Relaxed structures: C2/c CaGa4O7(20-1) on P63/mmc WSe2(0001)

1 cell of CaGa4O7(20-1) on 7 of WSe2(0001), with [112] along [5-4-10]; the film is strained by +1.4% and −4.3% in the plane and +1.4% along its normal. The learned potential PET-MAD placed the film on the substrate, for up to three pairs of terminations. DFT then relaxed up to 6 Å on each side of the interface, with the rest of the substrate held and the rest of the film rigid, and the same atoms of each slab alone.

The strained slab of C2/c CaGa4O7(20-1) alone (8 Ca, 32 Ga and 56 O atoms), relaxed in r2SCAN+rVV10:
96
Lattice="-1.6497 8.5719 0 -6.5986 -5.7146 0 0 0 33.6" pbc="T T F"
O -1.673 1.935 7.232
O -4.152 0.808 7.526
O -4.901 3.362 7.453
O -3.975 -2.156 7.622
Ca -2.284 -0.571 7.605
Ga -3.341 2.475 7.633
Ga -5.805 1.335 7.866
O -6.548 -0.485 7.96
O -3.068 5.834 8.103
O -7.432 1.941 8.284
Ga -4.696 4.993 8.309
Ga -5.409 -1.744 8.633
Ga -1.455 5.927 8.852
Ga -1.238 2.025 9.031
O -6.174 -3.218 9.405
O -2.788 2.989 9.489
O -1.511 0.277 9.566
Ca -7.086 3.284 10.117
O -5.18 4.653 10.057
O -4.665 -1.098 10.265
O -5.317 1.794 10.488
O -7.531 -0.016 10.583
Ga -3.82 2.722 11.03
Ga -5.762 0.131 11.141
Ga -3.804 -2.493 11.182
Ga -1.851 -0.034 11.335
O -2.294 -1.72 11.79
O -0.096 0.007 11.921
O -2.803 1.4 12.053
O -3.901 3.959 12.4
Ca -2.188 5.472 12.395
O -4.747 -3.146 12.674
O -5.636 -0.288 12.908
O -1.091 3.545 13.11
Ga -5.942 -1.995 13.552
Ga -2.077 2.141 13.635
Ga -5.272 4.214 13.579
Ga -8.007 2.637 13.662
O -6.259 2.808 14.099
O -1.716 6.645 14.306
O -0.952 0.931 14.542
Ca -5.16 0.884 14.819
O -3.448 2.397 14.815
O -4.546 5.044 15.086
O -5.576 -2.184 15.337
O -3.397 -0.462 15.521
Ga -3.837 -2.165 15.967
Ga -1.867 0.305 16.046
Ga -3.513 3.776 16.009
Ga -1.544 6.245 16.086
O -1.981 4.542 16.532
O -6.405 0.552 16.716
O -2.486 7.607 16.969
Ca -6.817 -2.517 17.235
O -1.931 1.685 17.239
O -4.427 3.151 17.513
O -3.666 -2.563 17.747
O -5.719 -4.444 17.949
Ga -3.302 1.939 18.418
Ga -5.622 4.302 18.392
Ga -6.037 0.362 18.501
Ga -1.757 8.438 18.474
O -4.289 0.533 18.938
O -6.345 -1.345 19.145
O -7.231 1.514 19.381
Ca -3.19 -1.39 19.658
O -1.478 0.123 19.654
O -2.576 2.77 19.925
O -5.299 4.1 20.175
O -3.088 5.835 20.294
Ga -3.555 4.142 20.74
Ga -1.537 1.525 20.836
Ga -6.129 -1.748 20.917
Ga -1.557 6.562 20.852
O -6.583 -3.46 21.363
O -4.418 -1.607 21.551
O -7.098 -0.395 21.745
Ca -6.479 3.801 22.239
O -1.494 7.718 22.303
O -2.413 0.892 22.355
O -3.382 3.739 22.485
O -5.411 1.864 22.989
Ga -3.625 2.049 23.193
Ga -6.629 0.574 23.274
Ga -4.102 -1.857 23.353
Ga -1.265 -0.274 23.359
O -4.124 -3.559 23.908
O -2.383 -1.532 23.913
O -5.35 -0.72 24.191
Ca -3.552 4.893 24.412
O -0.449 0.691 24.649
O -1.239 5.755 24.615
O -3.018 2.493 24.893
Ga -6.683 -1.158 25.312
Ga -1.361 2 25.355
O -7.125 -2.478 26.366
